Relaxed structures: MoSeS on SnS2

In the stack, the two sheets are strained by up to about 3% to share a cell.

The stack (Mo4S10Se4Sn3), relaxed in r2SCAN+rVV10:
21
Lattice="6.4065 0 0 -3.2033 5.5482 0 0 0 23.5246" pbc="T T F"
S -1.067 1.85 7.012
S 2.135 3.7 7.012
S -1.068 5.547 7.011
Sn 0 0 8.467
Sn 3.203 1.849 8.468
Sn -0.001 3.7 8.467
S 4.267 0.003 9.921
S 1.073 1.848 9.917
S 4.269 3.697 9.922
S 0.305 2.02 13.302
S 3.512 2.017 13.292
S -1.289 4.796 13.295
S 1.914 4.79 13.298
Mo 0.31 0.17 14.831
Mo 3.515 0.17 14.83
Mo -1.293 2.945 14.831
Mo 1.912 2.943 14.831
Se 0.31 2.02 16.538
Se 3.514 2.02 16.538
Se -1.291 4.794 16.538
Se 1.913 4.794 16.538
